Relaxed structures from a DFT study of these cases:
- a 2-atom W cluster on β-Si3N4(10-10) with 4.5 NH2 and 4.5 NH per nm²
- a single W adatom on β-Si3N4(10-10) with 4.5 NH2 and 4.5 NH per nm²
- a 3-atom W cluster on β-Si3N4(10-10) with 4.5 NH2 and 4.5 NH per nm²
- a 4-atom W cluster on β-Si3N4(10-10) with 4.5 NH2 and 4.5 NH per nm²
- a 5-atom W cluster on β-Si3N4(10-10) with 4.5 NH2 and 4.5 NH per nm²
- a 6-atom W cluster on β-Si3N4(10-10) with 4.5 NH2 and 4.5 NH per nm²

They can include metastable forms and reference structures, such as a clean host or a free molecule. Learned potentials proposed many of the starting structures, and made any amorphous part.

A slab (H30N54Si36W, net moment 4 μB), relaxed in r2SCAN+rVV10 with the first 48 atoms held:
121
Lattice="11.5584 0 0 -1.5723 11.451 0 0 0 27.6" pbc="T T F"
H 10.956 0.417 2
H 8.768 2.326 2
H 6.58 4.234 2
H 4.391 6.142 2
H 2.203 8.051 2
H 0.014 9.96 2
H 4.838 0.961 3.159
H 2.649 2.87 3.159
H 0.461 4.778 3.159
H 9.831 6.686 3.159
H 7.642 8.595 3.159
H 5.454 10.504 3.159
Si 10.872 0.317 3.477
Si 8.683 2.225 3.477
Si 6.495 4.134 3.477
Si 4.306 6.042 3.477
Si 2.118 7.951 3.477
Si -0.071 9.859 3.477
N 5.232 0.477 3.956
N 9.247 0.663 3.975
N 3.044 2.386 3.956
N 7.058 2.571 3.975
N 0.855 4.294 3.956
N 4.87 4.48 3.975
N 10.225 6.203 3.956
N 2.681 6.388 3.975
N 8.037 8.111 3.956
N 0.493 8.297 3.975
N 5.848 10.02 3.956
N 9.863 10.205 3.975
N 0.355 1.511 4.179
N 9.725 3.42 4.179
N 7.536 5.328 4.179
N 5.348 7.237 4.179
N 3.159 9.145 4.179
N 0.971 11.054 4.179
Si 1.998 1.186 4.629
Si -0.19 3.095 4.629
Si 9.18 5.004 4.629
Si 6.991 6.912 4.629
Si 4.803 8.82 4.629
Si 2.614 10.729 4.629
Si 6.138 1.516 4.997
Si 3.95 3.425 4.997
Si 1.761 5.333 4.997
Si -0.427 7.242 4.997
Si 8.943 9.15 4.997
Si 6.754 11.059 4.997
N 7.251 0.601 5.945
N 5.063 2.506 5.942
N 2.875 4.413 5.94
N 0.688 6.329 5.948
N 7.867 10.142 5.944
N 10.063 8.237 5.95
N 2.121 1.276 6.353
N -0.077 3.174 6.353
N 9.299 5.087 6.358
N 7.114 6.996 6.362
N 4.929 8.903 6.362
N 2.743 10.817 6.358
Si 3.252 0.371 7.304
Si 1.053 2.264 7.306
Si 10.427 4.17 7.311
Si 8.242 6.084 7.313
Si 6.059 7.997 7.314
Si 3.874 9.914 7.308
Si 7.385 0.746 7.671
Si 5.201 2.647 7.665
Si 3.003 4.537 7.661
Si 0.806 6.456 7.673
Si 10.186 8.375 7.679
Si 7.999 10.287 7.67
N 9.019 0.413 8.139
N 6.837 2.328 8.138
N 4.646 4.228 8.124
N 2.458 6.128 8.12
N 9.635 9.955 8.139
N 0.268 8.038 8.177
N 4.166 1.437 8.278
N 1.96 3.342 8.268
N -0.235 5.255 8.291
N 9.141 7.166 8.304
N 6.959 9.072 8.305
N 4.779 10.979 8.3
N 0.167 1.235 8.38
N 9.539 3.143 8.385
N 7.351 5.06 8.396
N 5.165 6.962 8.401
N 2.979 8.87 8.382
N 0.786 10.788 8.372
Si 5.713 5.369 8.846
Si 3.524 7.289 8.793
Si 1.34 9.222 8.838
Si 10.096 1.565 8.857
Si 7.912 3.477 8.861
Si -0.849 11.112 8.853
H 4.297 1.166 9.242
H -0.039 4.954 9.242
H 9.443 6.76 9.179
H 7.3 8.645 9.156
H 5.097 10.567 9.166
H 1.963 3.202 9.274
N 5.595 5.087 10.535
N 10.045 1.287 10.56
N 7.87 3.204 10.566
N 3.327 7.088 10.576
N 1.366 9.051 10.573
N -0.907 10.827 10.553
H 4.713 4.778 10.947
H 2.681 7.857 10.864
H 9.733 11.055 10.927
H 9.134 1.506 10.952
H 6.974 3.443 10.975
H 0.433 9.022 10.972
H 1.837 9.835 11.015
H 10.745 1.804 11.083
H 8.599 3.679 11.084
H 4.215 7.176 11.064
H -0.224 11.349 11.089
H 6.157 5.597 11.201
W 2.239 5.401 11.363

A slab (H30N54Si36W, net moment 4 μB), relaxed in r2SCAN+rVV10 with the first 48 atoms held:
121
Lattice="11.5584 0 0 -1.5723 11.451 0 0 0 27.6" pbc="T T F"
H 10.956 0.417 2
H 8.768 2.326 2
H 6.58 4.234 2
H 4.391 6.142 2
H 2.203 8.051 2
H 0.014 9.96 2
H 4.838 0.961 3.159
H 2.649 2.87 3.159
H 0.461 4.778 3.159
H 9.831 6.686 3.159
H 7.642 8.595 3.159
H 5.454 10.504 3.159
Si 10.872 0.317 3.477
Si 8.683 2.225 3.477
Si 6.495 4.134 3.477
Si 4.306 6.042 3.477
Si 2.118 7.951 3.477
Si -0.071 9.859 3.477
N 5.232 0.477 3.956
N 9.247 0.663 3.975
N 3.044 2.386 3.956
N 7.058 2.571 3.975
N 0.855 4.294 3.956
N 4.87 4.48 3.975
N 10.225 6.203 3.956
N 2.681 6.388 3.975
N 8.037 8.111 3.956
N 0.493 8.297 3.975
N 5.848 10.02 3.956
N 9.863 10.205 3.975
N 0.355 1.511 4.179
N 9.725 3.42 4.179
N 7.536 5.328 4.179
N 5.348 7.237 4.179
N 3.159 9.145 4.179
N 0.971 11.054 4.179
Si 1.998 1.186 4.629
Si -0.19 3.095 4.629
Si 9.18 5.004 4.629
Si 6.991 6.912 4.629
Si 4.803 8.82 4.629
Si 2.614 10.729 4.629
Si 6.138 1.516 4.997
Si 3.95 3.425 4.997
Si 1.761 5.333 4.997
Si -0.427 7.242 4.997
Si 8.943 9.15 4.997
Si 6.754 11.059 4.997
N 7.252 0.599 5.945
N 5.06 2.507 5.944
N 2.875 4.415 5.94
N 0.683 6.321 5.946
N 10.058 8.231 5.944
N 7.867 10.14 5.947
N 2.127 1.273 6.356
N -0.055 3.202 6.366
N 9.307 5.101 6.359
N 7.102 6.988 6.354
N 4.92 8.898 6.357
N 2.738 10.81 6.358
Si 3.244 0.346 7.313
Si 1.054 2.245 7.304
Si 10.392 4.156 7.301
Si 8.222 6.076 7.312
Si 6.041 7.981 7.311
Si 3.858 9.89 7.313
Si 7.376 0.733 7.673
Si 5.188 2.643 7.67
Si 3.024 4.562 7.656
Si 0.828 6.491 7.66
Si 10.18 8.373 7.67
Si 7.993 10.273 7.676
N 6.817 2.309 8.136
N 4.64 4.224 8.143
N 2.454 6.133 8.113
N 0.261 8.041 8.137
N 9.009 0.396 8.152
N 9.63 9.944 8.15
N 4.125 1.446 8.295
N 1.935 3.369 8.292
N 9.179 7.124 8.269
N 6.956 9.053 8.288
N 4.755 10.976 8.294
N 0.161 1.222 8.365
N 9.515 3.121 8.351
N 7.34 5.039 8.374
N -0.152 5.179 8.372
N 5.156 6.953 8.389
N 2.974 8.858 8.392
N 0.781 10.762 8.375
H 0.609 4.481 8.592
Si 10.089 1.553 8.859
Si 7.891 3.46 8.862
Si 5.719 5.377 8.872
Si 3.525 7.277 8.861
Si 1.343 9.193 8.869
Si -0.847 11.099 8.864
H 4.391 1.074 9.196
H 2.212 2.993 9.191
H 7.122 8.753 9.239
H 5.006 10.614 9.203
H 9.146 6.982 9.283
W -0.678 5.506 10.442
N 3.443 6.937 10.544
N 10.058 1.306 10.56
N 7.843 3.149 10.551
N 5.695 5.104 10.567
N 1.284 8.906 10.556
N -0.891 10.848 10.562
H 9.137 1.517 10.938
H 6.926 3.326 10.947
H 2.504 7.005 10.923
H 4.816 5.363 11.001
H 0.374 9.033 10.982
H 9.784 11.135 10.975
H 10.721 1.896 11.057
H 8.529 3.699 11.07
H 6.47 5.504 11.082
H 4.072 7.467 11.136
H 1.997 9.339 11.125
H -0.134 11.273 11.081

A slab (H30N54Si36W, net moment 4 μB), relaxed in r2SCAN+rVV10 with the first 48 atoms held:
121
Lattice="11.5584 0 0 -1.5723 11.451 0 0 0 27.6" pbc="T T F"
H 10.956 0.417 2
H 8.768 2.326 2
H 6.58 4.234 2
H 4.391 6.142 2
H 2.203 8.051 2
H 0.014 9.96 2
H 4.838 0.961 3.159
H 2.649 2.87 3.159
H 0.461 4.778 3.159
H 9.831 6.686 3.159
H 7.642 8.595 3.159
H 5.454 10.504 3.159
Si 10.872 0.317 3.477
Si 8.683 2.225 3.477
Si 6.495 4.134 3.477
Si 4.306 6.042 3.477
Si 2.118 7.951 3.477
Si -0.071 9.859 3.477
N 5.232 0.477 3.956
N 9.247 0.663 3.975
N 3.044 2.386 3.956
N 7.058 2.571 3.975
N 0.855 4.294 3.956
N 4.87 4.48 3.975
N 10.225 6.203 3.956
N 2.681 6.388 3.975
N 8.037 8.111 3.956
N 0.493 8.297 3.975
N 5.848 10.02 3.956
N 9.863 10.205 3.975
N 0.355 1.511 4.179
N 9.725 3.42 4.179
N 7.536 5.328 4.179
N 5.348 7.237 4.179
N 3.159 9.145 4.179
N 0.971 11.054 4.179
Si 1.998 1.186 4.629
Si -0.19 3.095 4.629
Si 9.18 5.004 4.629
Si 6.991 6.912 4.629
Si 4.803 8.82 4.629
Si 2.614 10.729 4.629
Si 6.138 1.516 4.997
Si 3.95 3.425 4.997
Si 1.761 5.333 4.997
Si -0.427 7.242 4.997
Si 8.943 9.15 4.997
Si 6.754 11.059 4.997
N 5.045 2.504 5.923
N 2.877 4.419 5.948
N 0.686 6.325 5.947
N 10.06 8.233 5.944
N 7.863 10.113 5.916
N 7.257 0.601 5.952
N 2.104 1.27 6.358
N -0.083 3.173 6.367
N 9.295 5.081 6.368
N 7.121 7 6.365
N 4.944 8.945 6.369
N 2.749 10.843 6.362
Si 3.244 0.372 7.309
Si 1.061 2.276 7.321
Si 10.428 4.178 7.326
Si 8.254 6.098 7.321
Si 6.071 8.019 7.307
Si 3.859 9.928 7.319
Si 5.17 2.693 7.624
Si 8.063 10.294 7.613
Si 7.474 0.769 7.698
Si 3.008 4.581 7.672
Si 0.825 6.478 7.671
Si 10.211 8.385 7.666
N 9.161 0.443 7.948
N 6.822 2.398 7.998
N 4.651 4.264 8.147
N 2.462 6.155 8.14
N 0.281 8.057 8.145
N 9.678 9.971 8.114
N 4.177 1.455 8.258
N 1.976 3.364 8.283
N -0.227 5.27 8.294
N 9.148 7.191 8.299
N 6.978 9.123 8.288
N 0.206 1.273 8.448
N 9.545 3.16 8.45
N 7.376 5.08 8.438
N 5.179 6.994 8.383
N 2.973 8.876 8.361
N 0.803 10.797 8.396
N 4.815 10.972 8.379
Si 7.896 3.478 8.828
H 5.457 10.31 8.836
Si 10.102 1.552 8.856
Si 5.726 5.42 8.861
Si 3.539 7.313 8.852
Si 1.356 9.216 8.865
Si -0.826 11.124 8.872
H -0.018 4.941 9.227
H 9.422 6.811 9.194
H 7.301 8.715 9.156
H 4.108 1.361 9.272
H 2.084 3.104 9.253
W 6.567 1.091 10.061
N 9.95 1.19 10.527
N 7.522 3.054 10.525
N 5.697 5.2 10.581
N 3.484 7.04 10.555
N 1.325 8.944 10.566
N -0.888 10.8 10.567
H 9.032 0.916 10.878
H 6.824 3.72 10.897
H 2.568 7.28 10.928
H 4.764 5.333 10.963
H 0.417 9.156 10.967
H 9.761 11.012 10.961
H 8.325 3.004 11.142
H 6.306 5.855 11.061
H 4.168 7.583 11.072
H 2.03 9.477 11.068
H -0.179 11.278 11.111
H 10.514 1.657 11.222

A slab (H30N54Si36W, net moment 6 μB), relaxed in r2SCAN+rVV10 with the first 48 atoms held:
121
Lattice="11.5584 0 0 -1.5723 11.451 0 0 0 27.6" pbc="T T F"
H 10.956 0.417 2
H 8.768 2.326 2
H 6.58 4.234 2
H 4.391 6.142 2
H 2.203 8.051 2
H 0.014 9.96 2
H 4.838 0.961 3.159
H 2.649 2.87 3.159
H 0.461 4.778 3.159
H 9.831 6.686 3.159
H 7.642 8.595 3.159
H 5.454 10.504 3.159
Si 10.872 0.317 3.477
Si 8.683 2.225 3.477
Si 6.495 4.134 3.477
Si 4.306 6.042 3.477
Si 2.118 7.951 3.477
Si -0.071 9.859 3.477
N 5.232 0.477 3.956
N 9.247 0.663 3.975
N 3.044 2.386 3.956
N 7.058 2.571 3.975
N 0.855 4.294 3.956
N 4.87 4.48 3.975
N 10.225 6.203 3.956
N 2.681 6.388 3.975
N 8.037 8.111 3.956
N 0.493 8.297 3.975
N 5.848 10.02 3.956
N 9.863 10.205 3.975
N 0.355 1.511 4.179
N 9.725 3.42 4.179
N 7.536 5.328 4.179
N 5.348 7.237 4.179
N 3.159 9.145 4.179
N 0.971 11.054 4.179
Si 1.998 1.186 4.629
Si -0.19 3.095 4.629
Si 9.18 5.004 4.629
Si 6.991 6.912 4.629
Si 4.803 8.82 4.629
Si 2.614 10.729 4.629
Si 6.138 1.516 4.997
Si 3.95 3.425 4.997
Si 1.761 5.333 4.997
Si -0.427 7.242 4.997
Si 8.943 9.15 4.997
Si 6.754 11.059 4.997
N 0.692 6.323 5.936
N 10.058 8.226 5.933
N 7.869 10.133 5.948
N 7.255 0.592 5.952
N 5.063 2.501 5.951
N 2.876 4.416 5.951
N 2.097 1.271 6.357
N -0.075 3.195 6.36
N 9.319 5.144 6.367
N 7.097 7.027 6.356
N 4.888 8.914 6.355
N 2.702 10.816 6.355
Si 3.214 0.351 7.315
Si 1.035 2.26 7.312
Si 10.4 4.171 7.303
Si 8.199 6.082 7.3
Si 6.005 7.994 7.307
Si 3.817 9.896 7.313
Si 10.186 8.368 7.645
Si 7.379 0.718 7.683
Si 5.19 2.628 7.682
Si 3.01 4.555 7.68
Si 0.843 6.461 7.653
Si 7.99 10.267 7.674
N 0.253 8.02 8.09
N 9.632 9.922 8.13
N 9.019 0.378 8.17
N 6.825 2.287 8.165
N 4.633 4.198 8.165
N 2.458 6.133 8.156
N 4.125 1.428 8.288
N 9.482 3.143 8.334
N 1.923 3.362 8.299
N 7.283 5.054 8.325
N -0.213 5.233 8.336
N 9.125 7.157 8.338
N 6.971 9.025 8.3
N 4.766 10.947 8.281
N 0.131 1.242 8.382
N 5.106 6.97 8.359
N 2.903 8.892 8.387
N 0.74 10.791 8.405
Si 1.265 9.202 8.848
Si 10.046 1.596 8.868
Si 7.851 3.506 8.859
H 0.398 4.619 8.887
Si 5.66 5.413 8.859
Si 3.498 7.342 8.911
H 8.435 7.672 8.896
Si -0.909 11.121 8.862
H 2.154 3.016 9.22
H 6.608 9.18 9.232
H 4.17 1.22 9.275
H 4.645 10.876 9.281
W 10.066 5.984 10.172
N 1.001 8.935 10.514
N -1.235 10.994 10.545
N 9.805 1.579 10.567
N 7.619 3.459 10.559
N 5.459 5.347 10.56
N 3.497 7.369 10.609
H 0.374 8.207 10.836
H 5.798 4.472 10.95
H -1.181 10.062 10.932
H 10.146 0.736 11.012
H 7.986 2.606 10.97
H 2.66 7.746 11.03
H 10.165 2.396 11.052
H 8.037 4.252 11.053
H 5.926 6.101 11.055
H 3.821 6.526 11.065
H 0.8 0.193 11.167
H 1.248 9.589 11.239

A slab (H30N54Si36W, net moment 2 μB), relaxed in r2SCAN+rVV10 with the first 48 atoms held:
121
Lattice="11.5584 0 0 -1.5723 11.451 0 0 0 27.6" pbc="T T F"
H 10.956 0.417 2
H 8.768 2.326 2
H 6.58 4.234 2
H 4.391 6.142 2
H 2.203 8.051 2
H 0.014 9.96 2
H 4.838 0.961 3.159
H 2.649 2.87 3.159
H 0.461 4.778 3.159
H 9.831 6.686 3.159
H 7.642 8.595 3.159
H 5.454 10.504 3.159
Si 10.872 0.317 3.477
Si 8.683 2.225 3.477
Si 6.495 4.134 3.477
Si 4.306 6.042 3.477
Si 2.118 7.951 3.477
Si -0.071 9.859 3.477
N 5.232 0.477 3.956
N 9.247 0.663 3.975
N 3.044 2.386 3.956
N 7.058 2.571 3.975
N 0.855 4.294 3.956
N 4.87 4.48 3.975
N 10.225 6.203 3.956
N 2.681 6.388 3.975
N 8.037 8.111 3.956
N 0.493 8.297 3.975
N 5.848 10.02 3.956
N 9.863 10.205 3.975
N 0.355 1.511 4.179
N 9.725 3.42 4.179
N 7.536 5.328 4.179
N 5.348 7.237 4.179
N 3.159 9.145 4.179
N 0.971 11.054 4.179
Si 1.998 1.186 4.629
Si -0.19 3.095 4.629
Si 9.18 5.004 4.629
Si 6.991 6.912 4.629
Si 4.803 8.82 4.629
Si 2.614 10.729 4.629
Si 6.138 1.516 4.997
Si 3.95 3.425 4.997
Si 1.761 5.333 4.997
Si -0.427 7.242 4.997
Si 8.943 9.15 4.997
Si 6.754 11.059 4.997
N 7.247 0.587 5.932
N 5.06 2.506 5.949
N 2.873 4.419 5.942
N 0.688 6.328 5.946
N 10.057 8.235 5.945
N 7.868 10.142 5.942
N 2.121 1.27 6.36
N -0.064 3.181 6.361
N 9.305 5.089 6.363
N 7.119 6.994 6.363
N 4.932 8.908 6.36
N 2.741 10.819 6.357
Si 3.255 0.366 7.316
Si 1.06 2.266 7.314
Si 10.428 4.172 7.317
Si 8.251 6.09 7.317
Si 6.062 8.003 7.311
Si 3.872 9.914 7.308
Si 7.395 0.74 7.647
Si 5.207 2.646 7.679
Si 3 4.558 7.661
Si 0.813 6.469 7.669
Si 10.192 8.382 7.669
Si 8.005 10.284 7.666
N 9.028 0.413 8.12
N 6.866 2.325 8.073
N 4.644 4.244 8.12
N 2.454 6.137 8.145
N 0.27 8.05 8.137
N 9.642 9.96 8.138
N 4.155 1.449 8.295
N 1.962 3.352 8.302
N -0.226 5.258 8.301
N 9.153 7.168 8.306
N 6.971 9.07 8.302
N 4.784 10.988 8.28
N 0.173 1.242 8.4
N 9.543 3.147 8.4
N 7.364 5.061 8.414
N 5.169 6.964 8.388
N 2.982 8.88 8.385
N 0.792 10.784 8.39
Si 10.092 1.562 8.848
Si 5.724 5.377 8.816
Si 3.529 7.302 8.828
Si 7.893 3.46 8.862
Si 1.344 9.205 8.854
Si -0.841 11.111 8.862
H 7.321 8.636 9.146
H 2.279 2.943 9.171
H 0.097 4.84 9.164
H 9.497 6.736 9.153
H 4.981 10.67 9.218
H 4.313 1.19 9.262
N 9.995 1.244 10.546
N 7.797 3.23 10.579
N 5.573 5.327 10.623
N 3.47 7.052 10.557
N 1.281 8.915 10.558
N -0.893 10.833 10.566
H 4.631 5.745 10.836
H 9.059 1.267 10.929
H 2.517 7.161 10.898
H 0.359 9.127 10.931
H 9.761 11.077 10.957
H 10.601 1.794 11.142
H 6.237 5.963 11.08
H 4.02 7.743 11.061
H 1.955 9.448 11.095
H -0.177 11.321 11.091
H 8.57 3.464 11.209
W 6.031 3.401 11.26
H 5.095 1.937 11.462

A slab (H30N54Si36W, net moment 6 μB), relaxed in PBEsol with the first 48 atoms held:
121
Lattice="11.5584 0 0 -1.5723 11.451 0 0 0 27.6" pbc="T T F"
H 10.956 0.417 2
H 8.768 2.326 2
H 6.58 4.234 2
H 4.391 6.142 2
H 2.203 8.051 2
H 0.014 9.96 2
H 4.838 0.961 3.159
H 2.649 2.87 3.159
H 0.461 4.778 3.159
H 9.831 6.686 3.159
H 7.642 8.595 3.159
H 5.454 10.504 3.159
Si 10.872 0.317 3.477
Si 8.683 2.225 3.477
Si 6.495 4.134 3.477
Si 4.306 6.042 3.477
Si 2.118 7.951 3.477
Si -0.071 9.859 3.477
N 5.232 0.477 3.956
N 9.247 0.663 3.975
N 3.044 2.386 3.956
N 7.058 2.571 3.975
N 0.855 4.294 3.956
N 4.87 4.48 3.975
N 10.225 6.203 3.956
N 2.681 6.388 3.975
N 8.037 8.111 3.956
N 0.493 8.297 3.975
N 5.848 10.02 3.956
N 9.863 10.205 3.975
N 0.355 1.511 4.179
N 9.725 3.42 4.179
N 7.536 5.328 4.179
N 5.348 7.237 4.179
N 3.159 9.145 4.179
N 0.971 11.054 4.179
Si 1.998 1.186 4.629
Si -0.19 3.095 4.629
Si 9.18 5.004 4.629
Si 6.991 6.912 4.629
Si 4.803 8.82 4.629
Si 2.614 10.729 4.629
Si 6.138 1.516 4.997
Si 3.95 3.425 4.997
Si 1.761 5.333 4.997
Si -0.427 7.242 4.997
Si 8.943 9.15 4.997
Si 6.754 11.059 4.997
N 0.693 6.325 5.94
N 10.06 8.23 5.937
N 7.257 0.596 5.962
N 5.067 2.507 5.959
N 2.879 4.418 5.957
N 7.871 10.136 5.958
N 2.106 1.272 6.365
N -0.064 3.199 6.364
N 9.328 5.149 6.369
N 7.101 7.03 6.361
N 4.889 8.912 6.362
N 2.703 10.811 6.362
Si 3.222 0.352 7.33
Si 1.047 2.265 7.324
Si 10.409 4.178 7.312
Si 8.21 6.087 7.309
Si 6.013 7.997 7.32
Si 3.823 9.898 7.328
Si 7.385 0.726 7.701
Si 5.196 2.637 7.697
Si 3.016 4.566 7.69
Si 0.85 6.468 7.659
Si 10.192 8.375 7.653
Si 7.996 10.274 7.689
N 0.261 8.029 8.093
N 9.64 9.931 8.149
N 9.025 0.384 8.2
N 6.829 2.294 8.194
N 4.637 4.208 8.189
N 2.469 6.148 8.16
N 4.12 1.441 8.31
N 9.491 3.143 8.34
N 1.917 3.38 8.329
N 7.289 5.058 8.336
N 6.989 9.017 8.326
N 4.773 10.949 8.303
N 0.147 1.246 8.403
N -0.193 5.229 8.361
N 5.119 6.981 8.392
N 9.128 7.167 8.359
N 2.916 8.904 8.428
N 0.758 10.796 8.446
H 0.473 4.579 8.839
Si 10.063 1.603 8.899
Si 7.867 3.517 8.887
Si 5.672 5.421 8.892
Si 3.506 7.345 8.946
H 8.402 7.719 8.866
Si 1.272 9.196 8.885
Si -0.897 11.123 8.893
H 2.223 2.976 9.215
H 4.254 1.159 9.28
H 6.595 9.188 9.253
H 4.664 10.854 9.312
W 10.041 5.936 10.098
N 0.988 8.847 10.539
N 9.847 1.613 10.608
N 7.659 3.469 10.598
N 5.513 5.346 10.605
N 3.513 7.328 10.649
N -1.233 10.99 10.584
H 0.279 8.149 10.792
H -1.247 10.032 10.94
H 10.278 0.787 11.042
H 10.214 2.47 11.046
H 8.079 2.611 10.986
H 5.898 4.458 10.961
H 8.111 4.278 11.071
H 6.039 6.095 11.072
H 3.926 6.48 11.057
H 2.621 7.597 11.071
H 0.895 0.12 11.214
H 1.274 9.429 11.322

A slab (H30N54Si36W, net moment 4 μB), relaxed in rev-vdW-DF2 with the first 48 atoms held:
121
Lattice="11.5584 0 0 -1.5723 11.451 0 0 0 27.6" pbc="T T F"
H 10.956 0.417 2
H 8.768 2.326 2
H 6.58 4.234 2
H 4.391 6.142 2
H 2.203 8.051 2
H 0.014 9.96 2
H 4.838 0.961 3.159
H 2.649 2.87 3.159
H 0.461 4.778 3.159
H 9.831 6.686 3.159
H 7.642 8.595 3.159
H 5.454 10.504 3.159
Si 10.872 0.317 3.477
Si 8.683 2.225 3.477
Si 6.495 4.134 3.477
Si 4.306 6.042 3.477
Si 2.118 7.951 3.477
Si -0.071 9.859 3.477
N 5.232 0.477 3.956
N 9.247 0.663 3.975
N 3.044 2.386 3.956
N 7.058 2.571 3.975
N 0.855 4.294 3.956
N 4.87 4.48 3.975
N 10.225 6.203 3.956
N 2.681 6.388 3.975
N 8.037 8.111 3.956
N 0.493 8.297 3.975
N 5.848 10.02 3.956
N 9.863 10.205 3.975
N 0.355 1.511 4.179
N 9.725 3.42 4.179
N 7.536 5.328 4.179
N 5.348 7.237 4.179
N 3.159 9.145 4.179
N 0.971 11.054 4.179
Si 1.998 1.186 4.629
Si -0.19 3.095 4.629
Si 9.18 5.004 4.629
Si 6.991 6.912 4.629
Si 4.803 8.82 4.629
Si 2.614 10.729 4.629
Si 6.138 1.516 4.997
Si 3.95 3.425 4.997
Si 1.761 5.333 4.997
Si -0.427 7.242 4.997
Si 8.943 9.15 4.997
Si 6.754 11.059 4.997
N 10.055 8.228 5.948
N 7.254 0.596 5.959
N 5.065 2.508 5.958
N 2.882 4.419 5.956
N 0.686 6.318 5.955
N 7.872 10.138 5.959
N 2.116 1.282 6.367
N -0.062 3.214 6.377
N 9.301 5.115 6.367
N 7.093 7.005 6.364
N 4.903 8.906 6.367
N 2.723 10.82 6.365
Si 3.243 0.367 7.335
Si 1.057 2.269 7.326
Si 10.393 4.184 7.321
Si 8.222 6.101 7.329
Si 6.038 8.005 7.335
Si 3.848 9.909 7.334
Si 7.4 0.735 7.697
Si 5.213 2.652 7.693
Si 3.054 4.591 7.681
Si 0.863 6.507 7.672
Si 10.196 8.381 7.675
Si 8.02 10.282 7.694
N 2.495 6.17 8.142
N 0.283 8.06 8.117
N 9.047 0.41 8.17
N 6.851 2.316 8.166
N 4.674 4.237 8.176
N 9.668 9.957 8.166
N 4.132 1.467 8.317
N 1.943 3.401 8.318
N 9.204 7.128 8.294
N 6.983 9.062 8.307
N 4.769 10.982 8.314
N 0.16 1.276 8.427
N 9.509 3.172 8.402
N 7.334 5.085 8.413
N -0.127 5.194 8.404
N 5.152 7.003 8.447
N 2.947 8.916 8.444
N 0.78 10.813 8.444
H 0.651 4.477 8.589
Si 10.067 1.609 8.912
Si 7.869 3.515 8.909
Si 5.703 5.435 8.922
Si 1.304 9.227 8.899
Si -0.869 11.152 8.916
Si 3.525 7.358 8.959
H 4.302 1.159 9.273
H 2.165 3.061 9.256
H 9.15 7.008 9.316
H 6.962 8.901 9.314
H 4.844 10.726 9.299
W -0.614 5.49 10.466
N 9.814 1.528 10.62
N 7.612 3.388 10.617
N 5.503 5.322 10.638
N 0.976 8.963 10.568
N -1.142 11.055 10.626
N 3.476 7.289 10.673
H 0.536 8.069 10.84
H 10.176 0.661 11.028
H 7.931 2.477 10.966
H 5.886 4.438 10.996
H 3.899 6.43 11.042
H -0.768 10.184 11.016
H 10.203 2.332 11.128
H 8.152 4.102 11.126
H 5.966 6.082 11.145
H 2.559 7.433 11.09
H 0.823 0.384 11.159
H 1.553 9.36 11.307

A slab (H30N54Si36W2), relaxed in r2SCAN+rVV10 with the first 48 atoms held:
122
Lattice="11.5584 0 0 -1.5723 11.451 0 0 0 27.6" pbc="T T F"
H 10.956 0.417 2
H 8.768 2.326 2
H 6.58 4.234 2
H 4.391 6.142 2
H 2.203 8.051 2
H 0.014 9.96 2
H 4.838 0.961 3.159
H 2.649 2.87 3.159
H 0.461 4.778 3.159
H 9.831 6.686 3.159
H 7.642 8.595 3.159
H 5.454 10.504 3.159
Si 10.872 0.317 3.477
Si 8.683 2.225 3.477
Si 6.495 4.134 3.477
Si 4.306 6.042 3.477
Si 2.118 7.951 3.477
Si -0.071 9.859 3.477
N 5.232 0.477 3.956
N 9.247 0.663 3.975
N 3.044 2.386 3.956
N 7.058 2.571 3.975
N 0.855 4.294 3.956
N 4.87 4.48 3.975
N 10.225 6.203 3.956
N 2.681 6.388 3.975
N 8.037 8.111 3.956
N 0.493 8.297 3.975
N 5.848 10.02 3.956
N 9.863 10.205 3.975
N 0.355 1.511 4.179
N 9.725 3.42 4.179
N 7.536 5.328 4.179
N 5.348 7.237 4.179
N 3.159 9.145 4.179
N 0.971 11.054 4.179
Si 1.998 1.186 4.629
Si -0.19 3.095 4.629
Si 9.18 5.004 4.629
Si 6.991 6.912 4.629
Si 4.803 8.82 4.629
Si 2.614 10.729 4.629
Si 6.138 1.516 4.997
Si 3.95 3.425 4.997
Si 1.761 5.333 4.997
Si -0.427 7.242 4.997
Si 8.943 9.15 4.997
Si 6.754 11.059 4.997
N 7.251 0.602 5.945
N 5.063 2.504 5.939
N 2.876 4.411 5.942
N 0.697 6.329 5.94
N 10.055 8.233 5.947
N 7.868 10.144 5.946
N 2.127 1.29 6.361
N -0.084 3.175 6.351
N 9.288 5.084 6.353
N 7.121 7.003 6.359
N 4.922 8.906 6.365
N 2.736 10.814 6.363
Si 3.247 0.372 7.311
Si 1.054 2.28 7.313
Si 10.422 4.175 7.306
Si 8.246 6.086 7.313
Si 6.062 7.999 7.308
Si 3.87 9.918 7.315
Si 7.386 0.747 7.67
Si 5.199 2.642 7.658
Si 3 4.545 7.664
Si 0.814 6.452 7.665
Si 10.181 8.37 7.671
Si 8 10.289 7.672
N 9.019 0.416 8.141
N 6.832 2.326 8.142
N 4.646 4.221 8.112
N 2.473 6.138 8.134
N 0.272 8.045 8.119
N 9.638 9.954 8.149
N 4.175 1.428 8.281
N 1.96 3.353 8.285
N -0.23 5.256 8.257
N 9.141 7.166 8.306
N 6.956 9.076 8.307
N 4.782 10.979 8.307
N 0.16 1.246 8.378
N 9.532 3.152 8.389
N 7.347 5.061 8.392
N 5.169 6.958 8.379
N 2.974 8.886 8.414
N 0.784 10.789 8.39
Si 5.707 5.371 8.818
Si 3.534 7.306 8.816
Si 1.324 9.206 8.822
Si 10.09 1.575 8.864
Si 7.905 3.481 8.86
Si -0.856 11.127 8.851
H 7.307 8.638 9.148
H 5.159 10.526 9.129
H 4.376 1.099 9.213
H 9.412 6.8 9.213
H 1.715 3.423 9.268
H -0.218 5.159 9.28
N 5.472 5.163 10.526
N 10.043 1.289 10.564
N 7.86 3.207 10.56
N 3.428 7.159 10.582
N 1.153 8.95 10.568
N -0.893 10.877 10.566
H 4.952 4.359 10.846
H 0.248 9.372 10.835
H 9.119 1.471 10.94
H 4.091 6.422 10.862
H 9.731 11.046 10.933
H 6.965 3.244 11.021
H 3.749 8.014 11.031
H 1.297 0.06 11.065
H 10.693 1.867 11.091
H 8.557 3.695 11.115
H 1.853 9.467 11.096
H 6.205 5.409 11.174
W 1.268 6.698 11.244
W 0.119 4.999 11.866
